Crystal record: Ta2GaSe2 (R-3m)

Ta2GaSe2 was built from Ta2BSe2 (R-3m; itself a constructed crystal) by replacing B by Ga.

Method
r2SCAN+D3(BJ): meta-GGA DFT (VASP), gave the structure
rev-vdW-DF2: plane-wave DFT (VASP), relaxed for itself

Computing times, on virtual CPUs of a shared Intel Xeon server
Method | k-points | One run
r2SCAN+D3(BJ) (VASP) | 11×11×11 | 3.4 min on 2 CPUs
rev-vdW-DF2 (VASP) | 11×11×11 | 2.7 min on 1 CPU
r2SCAN-L (VASP) | 11×11×11 | 5.3 min on 1 CPU
LAK (VASP) | 11×11×11 | 9 min on 1 CPU
One run is the wall time to compute the 5-atom cell from scratch, at fixed geometry with those k-points, plus any analysis of its bands, orbitals and charges, which differs between methods.

The density of states is a broadened average over interpolated bands, and can be 20% or more from the value at the Fermi level itself.

Structure
The crystal is trigonal (R-3m). Its primitive cell in fractional coordinates:
a, b, c = 3.262, 3.262, 10.735 Å; α, β, γ = 90°, 98.74°, 120°
Ga 0 0 0
Se 0.431 0.2155 0.6464
Se 0.569 0.7845 0.3536
Ta 0.7948 0.3974 0.1922
Ta 0.2052 0.6026 0.8078

Properties
Property | r2SCAN+D3(BJ) | rev-vdW-DF2
Formation energy (eV/atom) | −0.474 | −0.420
Volume per atom (Å³) | 19.48 | 19.60
Density of states at E_F (states/eV per atom) | 0.43 | 0.45

It has no band gap in r2SCAN+D3(BJ), and the states at the Fermi level are mainly Ta d.